Relaxed structures: Fm-3m LaS(100) on F-43m ZnSe(110)

4 cells of LaS(100) on 3 of ZnSe(110), with [001] along [001]; the film is strained by +2.1% and −3.8% in the plane and +0.5% along its normal. The learned potential PET-MAD placed the film on the substrate, for up to three pairs of terminations. DFT then relaxed up to 6 Å on each side of the interface, with the rest of the substrate held and the rest of the film rigid, and the same atoms of each slab alone.

The interface (16 La, 16 S, 30 Se and 30 Zn atoms), relaxed in r2SCAN+rVV10:
92
Lattice="0 5.6447 0 -11.9743 0 0 0 0 43.2" pbc="T T F"
Se -7.986 4.357 6.562
Se -3.995 4.357 6.562
Se -0.003 4.357 6.562
Zn -9.983 3.236 7.195
Zn -5.992 3.236 7.195
Zn -2 3.236 7.195
Zn -7.982 5.633 8.631
Zn -3.991 5.633 8.631
Zn 0.001 5.633 8.631
Se -9.979 1.408 8.732
Se -5.988 1.408 8.732
Se -1.996 1.408 8.732
Zn -9.977 2.833 10.73
Zn -5.986 2.833 10.73
Zn -1.994 2.833 10.73
Se -7.982 4.252 10.687
Se -3.991 4.252 10.687
Se 0 4.252 10.687
Zn -7.983 0 12.7
Zn -3.991 0 12.7
Zn 0 0 12.7
Se -9.979 1.411 12.7
Se -5.987 1.411 12.7
Se -1.996 1.411 12.7
Zn -9.979 2.822 14.696
Zn -5.987 2.822 14.696
Zn -1.996 2.822 14.696
Se -7.983 4.234 14.696
Se -3.991 4.234 14.696
Se 0 4.234 14.696
Zn -7.983 0 16.692
Zn -3.991 0 16.692
Zn 0 0 16.692
Se -9.979 1.411 16.692
Se -5.987 1.411 16.692
Se -1.996 1.411 16.692
Zn -9.979 2.822 18.687
Zn -5.987 2.822 18.687
Zn -1.996 2.822 18.687
Se -7.983 4.234 18.687
Se -3.991 4.234 18.687
Se 0 4.234 18.687
Se -1.998 1.398 20.644
Zn -11.961 0.03 20.654
Zn -4.009 0.028 20.654
Se -9.962 1.434 20.722
Se -6.006 1.434 20.722
Zn -7.984 5.638 20.68
Zn -1.997 2.809 22.614
Se -3.969 4.278 22.625
Se -0.026 4.279 22.625
Zn -10.087 2.836 22.742
Zn -5.884 2.836 22.742
Se -7.986 4.185 22.699
Zn -7.987 0.394 24.173
Se -1.997 1.64 24.711
Se -9.93 1.555 24.857
Se -6.046 1.556 24.859
Zn -3.388 5.047 24.915
Zn -0.643 5.026 24.91
La -7.998 2.87 27.031
La -2.016 3.23 27.205
La -11.059 0.287 27.414
La -4.948 0.284 27.425
S -8.002 0.08 27.715
S -10.965 3.117 27.838
S -5.038 3.115 27.841
S -2.014 0.383 27.927
S -8.003 3.042 30.441
S -10.987 0.271 30.5
S -5.019 0.27 30.504
S -2.016 3.127 30.514
La -8.004 0.222 30.664
La -2.016 0.301 30.712
La -10.992 3.094 30.691
La -5.014 3.093 30.692
La -10.996 0.266 33.564
S -8.007 0.266 33.556
La -5.009 0.266 33.564
S -2.02 0.266 33.556
S -11 3.089 33.556
La -8.002 3.088 33.564
S -5.013 3.089 33.556
La -2.015 3.088 33.564
La -8.007 0.267 36.37
La -2.02 0.267 36.37
La -11.001 3.089 36.37
La -5.014 3.089 36.37
S -11.001 0.268 36.63
S -5.013 0.268 36.63
S -8.007 3.09 36.63
S -2.02 3.09 36.63

The strained slab of Fm-3m LaS(100) alone (16 La and 16 S atoms), relaxed in r2SCAN+rVV10:
32
Lattice="0 5.6447 0 -11.9743 0 0 0 0 22.4" pbc="T T F"
S -8.002 0.284 6.672
S -2.014 0.284 6.672
S -10.996 3.106 6.672
S -5.009 3.106 6.672
La -10.995 0.283 6.937
La -5.008 0.283 6.937
La -8.003 3.106 6.938
La -2.016 3.106 6.937
La -8.004 0.283 9.708
La -2.016 0.282 9.709
La -10.994 3.105 9.708
La -5.008 3.105 9.709
S -10.996 0.283 9.759
S -5.009 0.282 9.759
S -8 3.105 9.759
S -2.013 3.105 9.759
La -10.993 0.281 12.665
S -8.004 0.281 12.657
La -5.006 0.281 12.665
S -2.017 0.281 12.657
S -10.998 3.104 12.657
La -7.999 3.103 12.665
S -5.01 3.104 12.657
La -2.012 3.103 12.665
La -8.005 0.282 15.472
La -2.017 0.282 15.472
La -10.998 3.104 15.472
La -5.011 3.104 15.472
S -10.998 0.283 15.732
S -5.011 0.283 15.732
S -8.004 3.105 15.732
S -2.017 3.105 15.732
